Relaxed point defects in Ba2Cu3VS6 (C2/c)

Each is one defect in a periodic cell, named by the atoms that it adds and removes. Nearby atoms may have rearranged, and its site needn't be the most stable one. Unless it was free, the lattice is the bulk crystal's, which may come from another functional.

One Cu vacancy (Ba12Cu17S36V6), relaxed in r2SCAN:
71
Lattice="-7.3077 0 7.7266 7.8393 0 7.8168 22.7205 13.4395 0.1352" pbc="T T T"
S 3.846 2.803 2.016
S 11.421 7.27 2.139
S 18.97 11.739 2.134
Cu 3.813 1.473 3.813
Cu 11.415 5.844 3.898
Cu 18.97 10.413 3.935
S 9.62 4.456 4.113
S 17.185 8.959 4.142
S 24.771 13.438 4.167
Ba 6.242 4.223 4.333
Ba 13.798 8.659 4.397
Ba 21.329 13.233 4.436
V 2.094 1.249 5.822
S 0.299 2.448 5.776
S 7.822 6.914 5.814
S 7.727 1.738 5.949
S 3.875 2.46 5.857
Cu 9.714 3.001 5.868
V 9.627 5.724 5.863
S 11.412 6.935 5.912
Cu 17.205 7.465 5.936
V 17.244 10.203 5.941
S 15.483 11.448 5.903
S 15.286 6.171 5.978
S 22.91 10.64 6.049
S 19.062 11.359 5.993
Cu 24.812 11.959 5.971
Ba 12.984 4.097 7.242
Ba 20.647 8.653 7.478
Ba 28.229 13.192 7.521
S 2.139 0.016 7.625
S 9.68 4.493 7.679
S 17.26 8.957 7.739
Cu 0.373 1.484 7.829
Cu 7.764 3.032 7.763
Cu 15.306 7.468 7.793
Cu 22.903 11.973 7.842
S -1.59 -0.001 7.903
Cu 7.898 5.945 7.869
Cu 15.517 10.45 7.936
S 5.964 4.467 7.96
S 13.54 8.947 7.998
Ba -4.955 0.29 8.145
Ba 2.628 4.741 8.282
Ba 10.169 9.249 8.261
S 0.354 2.801 9.63
S 7.897 7.306 9.649
Cu -1.555 1.494 9.692
S 4.294 1.972 9.661
S 15.468 11.756 9.745
S 7.839 2.047 9.814
V 6.007 3.205 9.767
Cu 6.017 5.939 9.761
S 11.802 6.485 9.758
V 13.582 7.701 9.794
Cu 13.574 10.435 9.794
S 19.388 10.986 9.796
V 21.177 12.201 9.842
S 15.391 6.526 9.85
S 22.97 11.01 9.896
Ba 1.956 0.423 11.269
Ba 9.364 4.773 11.252
Ba 16.99 9.251 11.324
S -1.516 0.011 11.498
S 6.008 4.45 11.53
S 13.616 8.945 11.591
Cu 11.851 7.473 11.798
Cu 19.438 11.981 11.835
S 4.17 1.611 13.477
S 11.811 6.168 13.612
S 19.423 10.659 13.64
